Relaxed point defects in Ba3Se2F2 (R-3m)

Each is one defect in a periodic cell, named by the atoms that it adds and removes. Nearby atoms may have rearranged, and its site needn't be the most stable one. Unless it was free, the lattice is the bulk crystal's, which may come from another functional.

K in place of one Ba atom (Ba41F28KSe28, charge -1), relaxed in r2SCAN+rVV10:
98
Lattice="-9.0881 -7.8705 0 2.272 -11.8058 0 -4.5441 -2.6235 22.5475" pbc="T T T"
Se -6.814 -14.43 1.962
Se -2.271 -14.43 1.967
Se -4.543 -10.493 1.964
Se 0.001 -10.495 1.962
Se -6.811 -6.564 1.965
Se -2.274 -6.557 1.966
Se 0.001 -2.621 1.966
Ba -6.817 -17.051 3.905
Ba -4.547 -13.118 3.908
Ba 0 -13.116 3.907
Ba -6.817 -9.189 3.91
Ba -2.271 -9.184 3.907
Ba -4.543 -5.247 3.909
Ba 0.004 -5.25 3.907
Se -4.54 -15.743 5.854
Se -6.817 -11.81 5.86
Se -2.272 -11.807 5.855
Se -9.09 -7.869 5.854
Se -4.549 -7.871 5.853
Se 0.001 -7.876 5.853
Se -2.273 -3.934 5.852
Ba -6.814 -14.438 7.821
Ba -2.267 -14.426 7.82
Ba -9.088 -10.496 7.821
Ba -4.551 -10.496 7.821
Ba -0.001 -10.496 7.822
Ba -6.817 -6.56 7.821
Ba -2.273 -6.561 7.809
F -6.818 -17.058 8.637
F -9.088 -13.129 8.63
F -4.544 -13.124 8.64
F 0.003 -13.119 8.636
F -6.821 -9.183 8.634
F -2.284 -9.184 8.628
F -4.543 -5.243 8.626
F -2.27 -6.56 10.44
F -9.107 -18.352 10.453
F -6.808 -14.437 10.455
F -2.26 -14.42 10.454
F -9.082 -10.519 10.451
F -4.55 -10.494 10.454
F -6.792 -6.543 10.451
Ba -6.813 -17.077 11.303
Ba -9.082 -13.132 11.281
Ba -4.541 -13.118 11.291
Ba -11.336 -9.169 11.303
Ba -6.836 -9.17 11.302
Ba -2.285 -9.179 11.28
Ba -4.531 -5.237 11.279
F -9.089 -7.871 11.969
F -9.116 -15.744 12.064
F -4.515 -15.737 12.064
F -6.825 -11.832 12.064
F -2.289 -11.787 12.065
F -4.534 -7.845 12.062
F -2.255 -3.958 12.064
F -6.809 -16.837 13.867
F -9.08 -13.121 13.902
F -4.537 -13.115 13.911
F -11.531 -9.28 13.868
F -6.629 -9.287 13.865
F -2.272 -9.176 13.901
F -4.535 -5.242 13.898
Ba -9.075 -15.755 14.746
Ba -4.547 -15.755 14.744
Ba -11.347 -11.789 14.745
Ba -6.819 -11.789 14.744
Ba -2.25 -11.804 14.744
K -9.091 -7.874 14.734
Ba -4.559 -7.869 14.745
Se -9.118 -18.341 16.72
Se -11.358 -14.429 16.714
Se -6.806 -14.42 16.721
Se -2.276 -14.429 16.719
Se -9.087 -10.533 16.718
Se -4.536 -10.499 16.72
Se -6.78 -6.54 16.717
Ba -11.36 -17.052 18.635
Ba -6.812 -17.075 18.592
Ba -9.086 -13.12 18.633
Ba -4.54 -13.118 18.636
Ba -11.338 -9.171 18.592
Ba -6.834 -9.17 18.591
Ba -4.539 -5.245 18.634
Se -11.355 -19.684 20.611
Se -9.078 -15.749 20.616
Se -4.55 -15.741 20.613
Se -11.354 -11.795 20.616
Se -6.812 -11.798 20.608
Se -9.087 -7.871 20.61
Se -4.551 -7.871 20.615
Ba -9.087 -18.368 22.541
Ba -11.359 -14.431 22.543
Ba -6.815 -14.429 22.541
Ba -9.082 -10.493 22.539
Ba -4.541 -10.493 22.542
Ba -6.816 -6.558 22.541
Ba -4.543 -2.625 22.54
